Relaxed structures from a DFT study of these cases:
- solid Hf(C5Me5)(BH4)2Cl; molecular crystal, 4 formula units per primitive cell, hypothetical packing copied from the Zr analogue
- gaseous Hf(C5Me5)(BH4)2Cl; 4 formula units per primitive cell, hypothetical packing copied from the Zr analogue

They can include metastable forms, forms that only their symmetry keeps from distorting, and reference structures, such as a clean host or a free molecule. Many lattices were held, and may come from another functional.

The crystal (HfB2C10H23Cl), relaxed in rev-vdW-DF2 with the lattice free:
{"group": "P2_1/c", "cell": {"a": 7.139, "b": 14.373, "c": 14.684, "beta": 115.76}, "sites": [["B", "4e", 0.1089, 0.2228, 0.1841], ["B", "4e", 0.2006, 0.0884, 0.8732], ["C", "4e", 0.1609, 0.6986, 0.1046], ["C", "4e", 0.2428, 0.5846, 0.5976], ["C", "4e", 0.2549, 0.7382, 0.6943], ["C", "4e", 0.2939, 0.6407, 0.6915], ["C", "4e", 0.3399, 0.7335, 0.2979], ["C", "4e", 0.3484, 0.636, 0.3351], ["C", "4e", 0.4013, 0.6086, 0.7935], ["C", "4e", 0.4285, 0.6864, 0.8592], ["C", "4e", 0.4535, 0.1856, 0.528], ["C", "4e", 0.4871, 0.5131, 0.8268], ["Cl", "4e", 0.0904, 0.5423, 0.8953], ["H", "4e", 0.0367, 0.0423, 0.8293], ["H", "4e", 0.0556, 0.7363, 0.0362], ["H", "4e", 0.0706, 0.7442, 0.3797], ["H", "4e", 0.074, 0.6405, 0.1169], ["H", "4e", 0.0883, 0.2113, 0.2647], ["H", "4e", 0.0963, 0.6072, 0.5347], ["H", "4e", 0.1371, 0.1681, 0.8836], ["H", "4e", 0.1684, 0.153, 0.16], ["H", "4e", 0.2197, 0.2081, 0.6965], ["H", "4e", 0.223, 0.5927, 0.2802], ["H", "4e", 0.228, 0.5101, 0.6102], ["H", "4e", 0.2762, 0.0976, 0.8125], ["H", "4e", 0.2837, 0.6673, 0.0878], ["H", "4e", 0.286, 0.1951, 0.506], ["H", "4e", 0.3137, 0.0559, 0.9536], ["H", "4e", 0.3366, 0.6331, 0.4073], ["H", "4e", 0.3584, 0.007, 0.6729], ["H", "4e", 0.3673, 0.5917, 0.5726], ["H", "4e", 0.3861, 0.0415, 0.2771], ["H", "4e", 0.4712, 0.1193, 0.4952], ["H", "4e", 0.4917, 0.501, 0.0957], ["H", "4e", 0.4971, 0.7423, 0.0072], ["H", "4e", 0.4978, 0.6035, 0.3479], ["Hf", "4e", 0.0501, 0.6574, 0.7699]]}

A free molecule (2 B, 10 C, 1 Cl, 23 H and 1 Hf atoms), relaxed in rev-vdW-DF2:
37
pbc="F F F"
H 0.164 -3.425 -1.177
H 0.449 -3.141 0.554
H 1.736 -2.811 -0.621
H 2.693 -1.145 -1.789
H 2.469 0.513 -2.377
H 1.741 -0.851 -3.261
H -2.776 -2.166 0.103
H -1.562 -2.36 1.383
H -2.655 -0.959 1.398
H -0.436 1.939 -3.231
H 1.074 2.302 -2.358
H -0.474 2.914 -1.746
H -3.294 1.008 -1.13
H -2.31 2.376 -0.566
H -2.931 1.192 0.6
H 2.28 -1.889 2.837
H -1.248 2.633 2.886
Cl 2.512 1.958 0.18
H 2.029 0.146 2.681
H 2.184 -0.957 1.029
H 0.551 -1.085 2.136
H -0.896 0.77 2.155
H 0.663 1.896 2.699
H -0.386 2.337 1.064
C 0.652 -2.749 -0.454
C 1.971 -0.459 -2.255
C -2.064 -1.618 0.746
C 0.012 2.053 -2.228
C -2.512 1.307 -0.41
C 0.139 -1.353 -0.628
C 0.717 -0.334 -1.444
C -1.088 -0.848 -0.092
C -0.165 0.796 -1.432
C -1.285 0.472 -0.608
B 1.808 -0.977 2.223
B -0.484 1.962 2.255
Hf 0.721 0.553 0.878

A free molecule (2 B, 10 C, 1 Cl, 23 H and 1 Hf atoms), relaxed in rev-vdW-DF2:
37
pbc="F F F"
H -0.323 -1.753 3.069
H -0.825 -0.049 3.073
H 0.9 -0.464 3.051
H 2.592 -1.235 1.748
H 3.107 -1.38 0.054
H 2.34 -2.759 0.869
H -3.215 -1.15 0.967
H -2.631 0.327 1.761
H -3.19 0.388 0.078
H 1.081 -2.841 -2.302
H 2.321 -1.576 -2.117
H 0.909 -1.282 -3.144
H -2.172 -1.819 -2.411
H -1.262 -0.47 -3.122
H -2.65 -0.143 -2.063
H 2.326 2.415 2.39
H -2.204 3.358 -0.903
Cl 1.872 1.418 -2.17
H 1.629 2.922 0.522
H 2.202 1.049 0.884
H 0.541 1.736 1.702
H -1.262 2.111 0.391
H -0.153 3.293 -0.773
H -1.139 1.745 -1.546
C -0.087 -0.754 2.663
C 2.321 -1.659 0.771
C -2.639 -0.222 0.808
C 1.241 -1.753 -2.209
C -1.785 -0.804 -2.214
C -0.113 -0.785 1.165
C 0.967 -1.199 0.32
C -1.254 -0.547 0.335
C 0.489 -1.231 -1.026
C -0.877 -0.815 -1.021
B 1.723 2.076 1.413
B -1.227 2.69 -0.731
Hf 0.448 1.165 -0.283
